Relaxed structures: Fm-3m TiC(100) on P42/mnm MgF2(100)

3 cells of TiC(100) on 2 of MgF2(100), with [011] along [001]; the film is strained by +0.0% and −1.1% in the plane and +0.4% along its normal. The learned potential PET-MAD placed the film on the substrate, for up to three pairs of terminations. DFT then relaxed up to 6 Å on each side of the interface, with the rest of the substrate held and the rest of the film rigid, and the same atoms of each slab alone.

The interface (18 C, 32 F, 16 Mg and 18 Ti atoms), relaxed in r2SCAN+rVV10:
84
Lattice="3.0267 0 0 0 9.1727 0 0 0 44.8" pbc="T T F"
F 3.026 1.638 7.047
F 3.026 6.224 7.047
Mg 1.513 2.237 8.029
Mg 1.513 6.823 8.029
F 3.026 3.308 8.876
F 3.026 7.894 8.876
F 1.513 0.953 9.488
F 1.513 5.539 9.488
Mg 3.026 0.003 10.366
Mg 3.026 4.589 10.366
F 1.513 3.659 11.255
F 1.513 8.246 11.255
F 0 1.375 11.776
F 0 5.961 11.776
Mg 1.513 2.293 12.676
Mg 1.513 6.88 12.676
F 0 3.198 13.581
F 0 7.784 13.581
F 1.513 0.905 14.065
F 1.513 5.491 14.065
Mg 0 0 14.969
Mg 0 4.586 14.969
F 1.513 3.682 15.874
F 1.513 8.268 15.874
F 0 1.388 16.358
F 0 5.975 16.358
Mg 1.513 2.293 17.263
Mg 1.513 6.88 17.263
F 0 3.198 18.167
F 0 7.784 18.167
F 1.513 0.905 18.651
F 1.513 5.491 18.651
Mg 0 0 19.556
Mg 0 4.586 19.556
F 1.513 8.262 20.383
F 1.514 3.628 20.493
F 0 5.996 20.91
F 0 1.287 21.09
Mg 1.514 6.95 21.78
Mg 1.514 2.216 21.991
F 0.001 7.903 22.62
F 0.001 3.193 22.792
F 1.514 5.586 23.141
F 1.514 0.882 23.654
Mg 0.001 4.711 24.041
Mg 0.001 8.877 24.352
F 1.514 7.66 24.774
F 1.514 3.942 24.919
C 0.001 5.807 26.863
Ti 1.515 7.348 26.904
C 0.001 8.926 26.855
C 0.001 2.744 27.01
Ti 1.515 4.269 26.996
Ti 1.515 1.261 27.061
C 1.515 1.227 29.115
Ti 0.002 2.778 29.139
C 1.515 4.304 29.115
Ti 0.002 5.829 29.087
C 1.515 7.354 29.061
Ti 0.002 8.866 29.099
Ti 1.515 1.233 31.273
C 0.002 2.766 31.275
Ti 1.515 4.303 31.272
C 0.002 5.83 31.257
Ti 1.515 7.351 31.262
C 0.002 8.877 31.256
C 1.515 1.237 33.44
Ti 0.001 2.768 33.432
C 1.515 4.294 33.44
Ti 0.001 5.826 33.432
C 1.515 7.352 33.44
Ti 0.001 8.883 33.432
Ti 1.514 1.239 35.581
C 0 2.766 35.598
Ti 1.514 4.297 35.581
C 0 5.823 35.598
Ti 1.514 7.354 35.581
C 0 8.881 35.598
Ti 0.001 2.767 37.676
Ti 0.001 5.824 37.676
Ti 0.001 8.882 37.676
C 1.514 1.238 37.779
C 1.514 4.295 37.779
C 1.514 7.353 37.779

The strained slab of Fm-3m TiC(100) alone (18 C and 18 Ti atoms), relaxed in r2SCAN+rVV10:
36
Lattice="3.0267 0 0 0 9.1727 0 0 0 24" pbc="T T F"
C 0.003 2.748 6.568
C 0.003 5.805 6.568
C 0.003 8.863 6.568
Ti 1.517 1.219 6.659
Ti 1.517 4.277 6.659
Ti 1.517 7.334 6.659
C 1.517 1.219 8.745
C 1.517 4.277 8.745
C 1.517 7.334 8.745
Ti 0.003 2.748 8.765
Ti 0.004 5.805 8.765
Ti 0.003 8.863 8.765
Ti 1.517 1.219 10.921
C 0.004 2.748 10.91
Ti 1.517 4.276 10.921
C 0.004 5.805 10.91
Ti 1.517 7.334 10.921
C 0.004 8.863 10.91
C 1.517 1.217 13.089
Ti 0.004 2.749 13.081
C 1.517 4.275 13.089
Ti 0.004 5.806 13.081
C 1.517 7.332 13.089
Ti 0.004 8.864 13.081
Ti 1.517 1.22 15.23
C 0.003 2.746 15.248
Ti 1.517 4.277 15.23
C 0.003 5.804 15.248
Ti 1.517 7.335 15.23
C 0.003 8.861 15.248
Ti 0.003 2.747 17.325
Ti 0.003 5.805 17.325
Ti 0.003 8.862 17.325
C 1.517 1.218 17.428
C 1.517 4.276 17.428
C 1.517 7.333 17.428
